Relaxed point defects in InNbZn2N4 (I-42m)

Each is one defect in a periodic cell, named by the atoms that it adds and removes. Nearby atoms may have rearranged, and its site needn't be the most stable one. Unless it was free, the lattice is the bulk crystal's, which may come from another functional.

La in place of one Zn atom (In16LaN64Nb16Zn31, charge +1), loosely relaxed in r2SCAN+rVV10:
128
Lattice="0 -9.5764 -9.138 -9.5764 0 -9.138 9.5764 0 -9.138" pbc="T T T"
La -0.004 -7.18 -25.121
N -1.277 -8.618 -23.814
In -2.458 -7.169 -22.729
In 2.455 -7.191 -22.731
Nb 0.019 -4.707 -22.743
N 1.1 -8.451 -21.663
N -1.101 -5.913 -21.662
N -3.688 -8.489 -21.642
Zn 4.768 -7.197 -20.576
Zn 0.002 -7.182 -20.526
N -6 -8.327 -19.513
N -1.279 -8.312 -19.427
N 3.506 -8.306 -19.44
N -3.507 -6.056 -19.44
N 1.279 -6.05 -19.426
N -1.278 -3.503 -19.427
In 4.775 -9.574 -18.277
Nb -2.397 -7.184 -18.274
Nb 2.397 -7.179 -18.273
In -4.778 -4.786 -18.278
In -0.004 -4.783 -18.266
In 4.787 -4.782 -18.268
N -8.146 -8.449 -17.307
N -3.521 -8.301 -17.111
N 1.276 -8.3 -17.114
N 6.068 -8.28 -17.131
N -6.07 -6.082 -17.131
N -1.276 -6.063 -17.114
N 3.52 -6.062 -17.109
N -3.512 -3.512 -17.115
N 1.271 -3.508 -17.113
N -1.268 -1.244 -17.12
Zn -2.392 -9.575 -15.996
Zn 2.395 -9.573 -15.991
Zn -4.796 -7.183 -15.992
Zn -0.001 -7.182 -15.994
Zn 4.795 -7.179 -15.99
Zn -7.12 -4.75 -16.007
Zn -2.394 -4.789 -15.992
Zn 2.392 -4.787 -15.996
Zn -0.005 -2.386 -15.996
Zn 4.788 -2.393 -15.988
Zn 2.429 -0.059 -15.981
N -1.12 -8.455 -14.87
N 3.673 -8.452 -14.869
N -5.939 -8.445 -14.865
N -3.674 -5.909 -14.871
N 1.119 -5.906 -14.87
N 5.937 -5.916 -14.864
N -1.122 -3.659 -14.873
N 3.669 -3.669 -14.869
N -5.893 -3.647 -14.869
N -3.685 -1.139 -14.868
N 1.096 -1.111 -14.854
N -8.302 -5.744 -14.679
In -2.399 -7.183 -13.719
In 2.397 -7.178 -13.717
Nb -4.785 -4.782 -13.711
Nb -0.003 -4.784 -13.716
Nb 4.797 -4.784 -13.717
In -2.401 -2.395 -13.713
In 2.392 -2.403 -13.71
Nb -0.022 -0.082 -13.603
N -3.68 -8.457 -12.558
N 1.13 -8.462 -12.558
N -1.131 -5.901 -12.558
N 3.68 -5.904 -12.558
N -3.679 -3.654 -12.558
N -5.898 -1.133 -12.558
N 3.663 -1.123 -12.552
N -5.889 -5.873 -12.505
N 1.124 -3.675 -12.546
N 5.912 -3.663 -12.55
N -8.432 -3.603 -12.468
N -1.147 -1.185 -12.467
Zn -0.001 -7.181 -11.463
Zn -2.415 -4.774 -11.455
Zn 4.807 -7.164 -11.438
Zn -7.168 -4.766 -11.392
Zn 2.409 -4.786 -11.439
Zn 7.181 -4.773 -11.411
Zn -4.788 -2.393 -11.423
Zn 0.018 -2.416 -11.409
Zn 4.788 -2.393 -11.426
Zn 9.558 -2.37 -11.409
Zn -2.41 -0.021 -11.391
Zn 2.395 -0.014 -11.412
N -3.578 -6.035 -10.373
N -1.27 -8.283 -10.327
N 1.268 -6.079 -10.326
N -6.046 -3.505 -10.283
N -1.304 -3.498 -10.337
N 3.518 -3.518 -10.298
N -8.273 -1.288 -10.337
N -3.531 -1.282 -10.282
N 1.276 -1.282 -10.29
N 6.056 -1.267 -10.296
In 0.012 -4.729 -9.252
Nb -2.473 -7.165 -9.244
Nb 2.472 -7.198 -9.246
Nb -7.18 -2.397 -9.14
Nb -2.397 -2.39 -9.139
Nb 2.397 -2.401 -9.136
Nb 7.178 -2.384 -9.134
In -4.788 -0.003 -9.131
In 0.002 -0.002 -9.128
N -1.434 -5.913 -8.167
N -3.531 -3.495 -7.977
N 1.266 -3.541 -7.984
N -6.047 -1.29 -7.978
N -1.272 -1.278 -7.975
N 3.511 -1.274 -7.978
Zn 0.004 -2.401 -6.859
Zn 4.787 -2.393 -6.862
Zn 7.118 -0.034 -6.869
Zn -2.429 -4.726 -6.841
N -1.098 -3.672 -5.715
N -3.67 -1.116 -5.732
N 1.121 -1.126 -5.736
In -2.395 -2.381 -4.57
In 2.399 -2.389 -4.576
Nb -4.798 -0.001 -4.579
Nb 0.002 -0.001 -4.579
Nb 4.784 -0.003 -4.573
N -1.125 -1.11 -3.408
Zn -2.411 -0.001 -2.302
Zn 2.413 -0.013 -2.317
In -0.016 -0.058 -0.114

La in place of one Zn atom (In8LaN32Nb8Zn15, charge +1), relaxed in HSE06:
64
Lattice="-9.5764 0 0 0 -9.5764 0 -4.7882 -4.7882 9.138" pbc="T T T"
In -4.794 -4.777 0.011
In -4.784 -0.012 0.011
N -8.149 -8.438 0.975
N -1.43 -5.918 0.972
N -3.506 -8.279 1.14
N -6.069 -6.086 1.14
N -8.311 -3.53 1.126
N -3.528 -3.488 1.135
N -6.05 -1.299 1.137
N -1.265 -1.26 1.125
Zn -7.136 -9.631 2.299
Zn -2.451 -9.625 2.263
La -9.583 -7.181 2.289
Zn -4.787 -7.182 2.29
Zn -7.126 -4.743 2.263
Zn -2.439 -4.731 2.298
Zn -9.575 -2.393 2.27
Zn -4.787 -2.393 2.282
N -8.481 -10.687 3.426
N -3.693 -10.711 3.431
N -5.924 -8.446 3.439
N -3.652 -5.916 3.44
N -10.673 -3.673 3.426
N -5.885 -3.651 3.427
N -10.843 -8.617 3.595
N -8.311 -5.753 3.59
Nb -4.803 -9.588 4.57
Nb -4.773 -4.779 4.567
Nb -9.55 -4.712 4.649
In -7.171 -2.388 4.554
In -2.406 -2.401 4.557
Nb -9.602 -9.657 4.653
In -7.112 -7.174 4.678
In -2.464 -7.192 4.676
N -5.92 -10.69 5.716
N -8.492 -8.432 5.693
N -10.666 -5.927 5.692
N -3.661 -3.677 5.715
N -10.736 -10.755 5.773
N -3.71 -8.5 5.762
N -5.866 -5.864 5.761
N -8.415 -3.614 5.769
Zn -4.789 -11.971 6.833
Zn -7.209 -9.565 6.827
Zn -11.951 -4.802 6.831
Zn -9.577 -11.977 6.853
Zn -11.981 -9.598 6.872
Zn -9.578 -7.181 6.867
Zn -4.791 -7.184 6.852
Zn -7.168 -4.765 6.873
N -10.8 -13.134 7.937
N -8.363 -10.811 7.936
N -6.109 -8.265 7.944
N -13.053 -6.103 7.947
N -6.041 -13.057 8.011
N -13.112 -10.88 8.007
N -10.855 -8.312 7.99
N -8.299 -6.05 7.988
Nb -7.259 -11.946 9.05
In -4.797 -9.509 9.026
In -4.781 -4.854 9.029
Nb -11.893 -11.993 9.05
Nb -11.96 -7.199 9.131
Nb -7.193 -7.167 9.129

La in place of one Zn atom (In8LaN32Nb8Zn15, atomic moments summing to 0.6 μB), relaxed in HSE06:
64
Lattice="-9.5764 0 0 0 -9.5764 0 -4.7882 -4.7882 9.138" pbc="T T T"
In -4.797 -4.775 0.009
In -4.786 -0.01 0.013
N -8.145 -8.437 0.973
N -1.429 -5.921 0.972
N -3.505 -8.282 1.147
N -6.07 -6.084 1.144
N -8.305 -3.527 1.131
N -3.526 -3.488 1.137
N -6.051 -1.305 1.139
N -1.27 -1.27 1.131
Zn -7.136 -9.632 2.297
Zn -2.447 -9.625 2.264
La -9.576 -7.178 2.287
Zn -4.789 -7.184 2.29
Zn -7.126 -4.744 2.267
Zn -2.437 -4.734 2.297
Zn -9.576 -2.398 2.271
Zn -4.788 -2.397 2.283
N -8.481 -10.687 3.419
N -3.694 -10.711 3.429
N -5.918 -8.454 3.435
N -3.662 -5.911 3.435
N -10.679 -3.672 3.424
N -5.885 -3.653 3.428
N -10.841 -8.616 3.593
N -8.315 -5.749 3.592
Nb -9.598 -9.654 4.648
Nb -4.799 -9.588 4.569
Nb -4.78 -4.78 4.568
Nb -9.56 -4.711 4.648
In -7.174 -2.386 4.555
In -2.408 -2.4 4.561
In -7.115 -7.178 4.671
In -2.461 -7.184 4.668
N -5.917 -10.687 5.718
N -8.491 -8.436 5.699
N -10.666 -5.923 5.704
N -3.664 -3.679 5.717
N -10.73 -10.753 5.771
N -3.706 -8.497 5.76
N -5.87 -5.868 5.762
N -8.419 -3.615 5.767
Zn -4.788 -11.97 6.833
Zn -7.208 -9.569 6.831
Zn -11.954 -4.799 6.836
Zn -9.573 -11.973 6.852
Zn -11.977 -9.597 6.868
Zn -9.575 -7.179 6.868
Zn -4.788 -7.183 6.852
Zn -7.173 -4.766 6.87
N -10.798 -13.128 7.934
N -8.36 -10.814 7.94
N -6.107 -8.266 7.942
N -13.056 -6.099 7.95
N -6.044 -13.055 8.001
N -13.107 -10.88 8
N -10.858 -8.307 7.985
N -8.298 -6.05 7.99
Nb -11.893 -11.989 9.049
In -4.793 -9.51 9.03
In -4.788 -4.85 9.036
Nb -7.256 -11.953 9.053
Nb -11.961 -7.197 9.128
Nb -7.193 -7.172 9.127
